Relaxed structures from a DFT study of SiBr3 adsorbed on Si-terminated C54-TiSi2(111)

They can include metastable forms and reference structures, such as a clean host or a free molecule. Learned potentials proposed many of the starting structures, and made any amorphous part.

A slab (Br3Si49Ti24), relaxed in rev-vdW-DF2 with the first 30 atoms held:
76
Lattice="11.8869 0 0 -3.2621 11.4608 0 0 0 22.5" pbc="T T F"
Si 0.07 2.651 6
Si 6.014 2.651 6
Si 2.945 6.471 6
Si 8.889 6.471 6
Si -0.123 10.292 6
Si 5.82 10.292 6
Si 3.042 1.896 6.934
Si 8.986 1.896 6.934
Si -0.026 5.716 6.934
Si 5.917 5.716 6.934
Si 2.849 9.536 6.934
Si 8.792 9.536 6.934
Ti 5.072 0.384 7.256
Ti 11.016 0.384 7.256
Ti 2.004 4.204 7.256
Ti 7.947 4.204 7.256
Ti -1.065 8.024 7.256
Ti 4.879 8.024 7.256
Ti -0.968 3.448 8.19
Ti 4.975 3.448 8.19
Ti 1.907 7.269 8.19
Ti 7.85 7.269 8.19
Ti -1.162 11.089 8.19
Ti 4.782 11.089 8.19
Si 1.062 1.936 8.512
Si 7.005 1.936 8.512
Si 3.937 5.757 8.512
Si 9.88 5.757 8.512
Si 0.868 9.577 8.512
Si 6.812 9.577 8.512
Si -2.155 8.865 9.44
Si 3.995 1.21 9.458
Si 9.937 1.211 9.458
Si 0.93 5.031 9.458
Si 6.865 5.024 9.456
Si 3.806 8.852 9.456
Si 2.925 3.455 9.739
Si 8.858 3.451 9.73
Si -0.154 7.273 9.735
Si 5.801 7.275 9.734
Si 2.727 11.092 9.734
Si 8.671 11.103 9.733
Si -0.046 2.692 10.541
Si 5.884 2.696 10.543
Si 2.839 6.524 10.53
Si 8.768 6.537 10.533
Si -0.251 10.34 10.54
Si 5.696 10.345 10.54
Ti 1.991 1.182 11.127
Ti 7.934 1.185 11.126
Ti -1.083 4.991 11.101
Ti 4.871 5.007 11.144
Ti 1.805 8.822 11.122
Ti 7.737 8.832 11.127
Ti 4.925 0.443 11.897
Ti 10.873 0.448 11.9
Ti 1.866 4.269 11.902
Ti 7.799 4.261 11.902
Ti -1.205 8.075 11.944
Ti 4.74 8.091 11.894
Si -2.31 10.4 12.244
Si 3.812 2.744 12.266
Si 9.756 2.748 12.252
Si 0.717 6.552 12.258
Si 6.709 6.58 12.258
Si 3.615 10.389 12.272
Si 0.195 2.633 12.904
Si 6.147 2.601 12.906
Si 9.041 6.374 12.884
Si 3.045 6.457 12.893
Si 0.047 10.206 12.915
Si 5.957 10.243 12.9
Si -0.919 7.765 14.495
Br -0.859 5.688 15.486
Br 0.941 8.761 15.503
Br 9.286 8.813 15.666

A slab (Br3Si49Ti24), relaxed in rev-vdW-DF2 with the first 30 atoms held:
76
Lattice="11.8869 0 0 -3.2621 11.4608 0 0 0 22.5" pbc="T T F"
Si 0.07 2.651 6
Si 6.014 2.651 6
Si 2.945 6.471 6
Si 8.889 6.471 6
Si -0.123 10.292 6
Si 5.82 10.292 6
Si 3.042 1.896 6.934
Si 8.986 1.896 6.934
Si -0.026 5.716 6.934
Si 5.917 5.716 6.934
Si 2.849 9.536 6.934
Si 8.792 9.536 6.934
Ti 5.072 0.384 7.256
Ti 11.016 0.384 7.256
Ti 2.004 4.204 7.256
Ti 7.947 4.204 7.256
Ti -1.065 8.024 7.256
Ti 4.879 8.024 7.256
Ti -0.968 3.448 8.19
Ti 4.975 3.448 8.19
Ti 1.907 7.269 8.19
Ti 7.85 7.269 8.19
Ti -1.162 11.089 8.19
Ti 4.782 11.089 8.19
Si 1.062 1.936 8.512
Si 7.005 1.936 8.512
Si 3.937 5.757 8.512
Si 9.88 5.757 8.512
Si 0.868 9.577 8.512
Si 6.812 9.577 8.512
Si 3.789 8.865 9.44
Si 3.994 1.211 9.458
Si 9.939 1.209 9.458
Si 0.921 5.024 9.456
Si 6.874 5.03 9.458
Si -2.138 8.852 9.456
Si 2.915 3.45 9.73
Si 8.868 3.454 9.739
Si -0.143 7.275 9.733
Si 5.79 7.272 9.734
Si 2.728 11.103 9.735
Si 8.671 11.092 9.734
Si -0.059 2.695 10.543
Si 5.898 2.691 10.541
Si 2.825 6.536 10.533
Si 8.784 6.524 10.53
Si -0.245 10.344 10.54
Si 5.693 10.339 10.539
Ti 1.99 1.184 11.126
Ti 7.935 1.181 11.129
Ti -1.072 5.006 11.144
Ti 4.861 4.989 11.101
Ti 1.795 8.829 11.129
Ti 7.749 8.821 11.122
Ti 4.928 0.446 11.902
Ti 10.869 0.442 11.897
Ti 1.856 4.26 11.901
Ti 7.81 4.267 11.902
Ti -1.204 8.089 11.895
Ti 4.738 8.073 11.944
Si 3.631 10.398 12.245
Si 3.813 2.748 12.252
Si 9.756 2.743 12.266
Si 0.766 6.578 12.258
Si 6.662 6.55 12.256
Si -2.328 10.388 12.271
Si 0.203 2.602 12.905
Si 6.138 2.632 12.904
Si 3.096 6.375 12.885
Si 8.988 6.455 12.893
Si 0.013 10.241 12.901
Si 5.987 10.206 12.91
Si 5.038 7.756 14.497
Br 5.08 5.668 15.474
Br 6.908 8.722 15.507
Br 3.363 8.806 15.674

A slab (Br3Si49Ti24), relaxed in rev-vdW-DF2 with the first 30 atoms held:
76
Lattice="11.8869 0 0 -3.2621 11.4608 0 0 0 22.5" pbc="T T F"
Si 0.07 2.651 6
Si 6.014 2.651 6
Si 2.945 6.471 6
Si 8.889 6.471 6
Si -0.123 10.292 6
Si 5.82 10.292 6
Si 3.042 1.896 6.934
Si 8.986 1.896 6.934
Si -0.026 5.716 6.934
Si 5.917 5.716 6.934
Si 2.849 9.536 6.934
Si 8.792 9.536 6.934
Ti 5.072 0.384 7.256
Ti 11.016 0.384 7.256
Ti 2.004 4.204 7.256
Ti 7.947 4.204 7.256
Ti -1.065 8.024 7.256
Ti 4.879 8.024 7.256
Ti -0.968 3.448 8.19
Ti 4.975 3.448 8.19
Ti 1.907 7.269 8.19
Ti 7.85 7.269 8.19
Ti -1.162 11.089 8.19
Ti 4.782 11.089 8.19
Si 1.062 1.936 8.512
Si 7.005 1.936 8.512
Si 3.937 5.757 8.512
Si 9.88 5.757 8.512
Si 0.868 9.577 8.512
Si 6.812 9.577 8.512
Si 6.863 5.042 9.447
Si 3.99 1.21 9.456
Si 9.934 1.215 9.473
Si 0.924 5.031 9.467
Si -2.145 8.855 9.464
Si 3.797 8.854 9.454
Si 2.926 3.458 9.727
Si 8.848 3.462 9.744
Si -0.149 7.278 9.742
Si 5.792 7.277 9.729
Si 2.724 11.1 9.735
Si 8.664 11.107 9.745
Si -0.043 2.695 10.462
Si 5.893 2.708 10.54
Si 2.827 6.526 10.542
Si 8.761 6.52 10.541
Si 5.696 10.348 10.507
Si -0.232 10.355 10.544
Ti 1.988 1.198 11.144
Ti 7.936 1.181 11.133
Ti 4.864 5.01 11.11
Ti 1.796 8.824 11.13
Ti 7.732 8.831 11.14
Ti -1.094 4.978 11.184
Ti 4.917 0.457 11.894
Ti 1.907 4.304 11.877
Ti 7.767 4.289 11.878
Ti -1.201 8.08 11.905
Ti 4.714 8.089 11.889
Ti 10.888 0.448 11.986
Si -2.301 10.376 12.203
Si 3.823 2.76 12.265
Si 0.739 6.563 12.262
Si 6.672 6.582 12.259
Si 3.586 10.395 12.265
Si 9.609 2.7 12.585
Si 0.146 2.75 12.761
Si 5.903 10.229 12.842
Si 6.166 2.589 12.905
Si 3.082 6.441 12.909
Si 9.014 6.432 12.902
Si 0.019 10.234 12.911
Si 9.639 2.271 14.902
Br 11.156 0.477 15.042
Br 7.765 1.444 15.849
Br 10.452 3.859 16.266

A slab (Br3Si49Ti24), relaxed in rev-vdW-DF2 with the first 30 atoms held:
76
Lattice="11.8869 0 0 -3.2621 11.4608 0 0 0 22.5" pbc="T T F"
Si 0.07 2.651 6
Si 6.014 2.651 6
Si 2.945 6.471 6
Si 8.889 6.471 6
Si -0.123 10.292 6
Si 5.82 10.292 6
Si 3.042 1.896 6.934
Si 8.986 1.896 6.934
Si -0.026 5.716 6.934
Si 5.917 5.716 6.934
Si 2.849 9.536 6.934
Si 8.792 9.536 6.934
Ti 5.072 0.384 7.256
Ti 11.016 0.384 7.256
Ti 2.004 4.204 7.256
Ti 7.947 4.204 7.256
Ti -1.065 8.024 7.256
Ti 4.879 8.024 7.256
Ti -0.968 3.448 8.19
Ti 4.975 3.448 8.19
Ti 1.907 7.269 8.19
Ti 7.85 7.269 8.19
Ti -1.162 11.089 8.19
Ti 4.782 11.089 8.19
Si 1.062 1.936 8.512
Si 7.005 1.936 8.512
Si 3.937 5.757 8.512
Si 9.88 5.757 8.512
Si 0.868 9.577 8.512
Si 6.812 9.577 8.512
Si 6.86 5.042 9.445
Si 3.991 1.21 9.458
Si 9.939 1.21 9.47
Si 0.922 5.03 9.469
Si -2.139 8.849 9.461
Si 3.799 8.855 9.455
Si 2.925 3.459 9.733
Si 8.846 3.46 9.742
Si -0.146 7.279 9.743
Si 5.793 7.282 9.736
Si 2.724 11.096 9.733
Si 8.674 11.092 9.735
Si -0.038 2.697 10.472
Si 5.89 2.711 10.538
Si 2.831 6.528 10.54
Si 8.761 6.515 10.531
Si -0.243 10.348 10.542
Si 5.701 10.344 10.539
Ti 1.985 1.191 11.147
Ti 7.937 1.192 11.127
Ti 4.871 5.013 11.119
Ti 1.801 8.83 11.133
Ti 7.741 8.823 11.127
Ti -1.091 4.969 11.197
Ti 4.92 0.453 11.895
Ti 10.876 0.46 11.892
Ti 1.887 4.293 11.887
Ti 7.766 4.283 11.881
Ti -1.208 8.09 11.903
Ti 4.727 8.103 11.899
Si -2.334 10.386 12.249
Si 3.823 2.761 12.265
Si 0.733 6.568 12.268
Si 6.676 6.584 12.277
Si 3.614 10.406 12.259
Si 9.624 2.677 12.622
Si 0.15 2.678 12.793
Si 6.162 2.582 12.904
Si 3.079 6.445 12.902
Si 9.009 6.435 12.89
Si -0.002 10.252 12.905
Si 5.943 10.28 12.9
Si 9.362 2.705 14.994
Br 7.684 1.362 15.709
Br 8.968 4.73 15.924
Br 11.218 1.925 16.038

A slab (Br3Si49Ti24), relaxed in rev-vdW-DF2 with the first 30 atoms held:
76
Lattice="11.8869 0 0 -3.2621 11.4608 0 0 0 22.5" pbc="T T F"
Si 0.07 2.651 6
Si 6.014 2.651 6
Si 2.945 6.471 6
Si 8.889 6.471 6
Si -0.123 10.292 6
Si 5.82 10.292 6
Si 3.042 1.896 6.934
Si 8.986 1.896 6.934
Si -0.026 5.716 6.934
Si 5.917 5.716 6.934
Si 2.849 9.536 6.934
Si 8.792 9.536 6.934
Ti 5.072 0.384 7.256
Ti 11.016 0.384 7.256
Ti 2.004 4.204 7.256
Ti 7.947 4.204 7.256
Ti -1.065 8.024 7.256
Ti 4.879 8.024 7.256
Ti -0.968 3.448 8.19
Ti 4.975 3.448 8.19
Ti 1.907 7.269 8.19
Ti 7.85 7.269 8.19
Ti -1.162 11.089 8.19
Ti 4.782 11.089 8.19
Si 1.062 1.936 8.512
Si 7.005 1.936 8.512
Si 3.937 5.757 8.512
Si 9.88 5.757 8.512
Si 0.868 9.577 8.512
Si 6.812 9.577 8.512
Si 0.92 5.041 9.447
Si 3.99 1.215 9.473
Si 9.933 1.211 9.456
Si 6.867 5.031 9.467
Si -2.146 8.854 9.454
Si 3.798 8.856 9.464
Si 2.904 3.462 9.745
Si 8.869 3.458 9.727
Si -0.152 7.277 9.729
Si 5.794 7.278 9.742
Si 2.72 11.107 9.745
Si 8.668 11.1 9.734
Si -0.05 2.708 10.541
Si 5.9 2.695 10.462
Si 2.817 6.52 10.541
Si 8.77 6.526 10.542
Si -0.248 10.348 10.507
Si 5.712 10.355 10.544
Ti 1.993 1.181 11.133
Ti 7.932 1.198 11.144
Ti -1.079 5.01 11.11
Ti 1.788 8.83 11.14
Ti 7.739 8.824 11.13
Ti 4.849 4.978 11.185
Ti 10.86 0.457 11.894
Ti 1.824 4.289 11.878
Ti 7.851 4.304 11.877
Ti -1.23 8.089 11.889
Ti 4.743 8.081 11.905
Ti 4.945 0.448 11.987
Si 3.642 10.376 12.203
Si 9.767 2.76 12.266
Si 0.728 6.581 12.26
Si 6.682 6.563 12.262
Si -2.358 10.395 12.265
Si 3.666 2.701 12.585
Si 6.089 2.751 12.762
Si -0.04 10.229 12.843
Si 0.222 2.589 12.905
Si 3.07 6.433 12.901
Si 9.025 6.442 12.908
Si 5.962 10.234 12.911
Si 3.7 2.268 14.901
Br 5.215 0.473 15.043
Br 1.826 1.441 15.849
Br 4.513 3.858 16.264
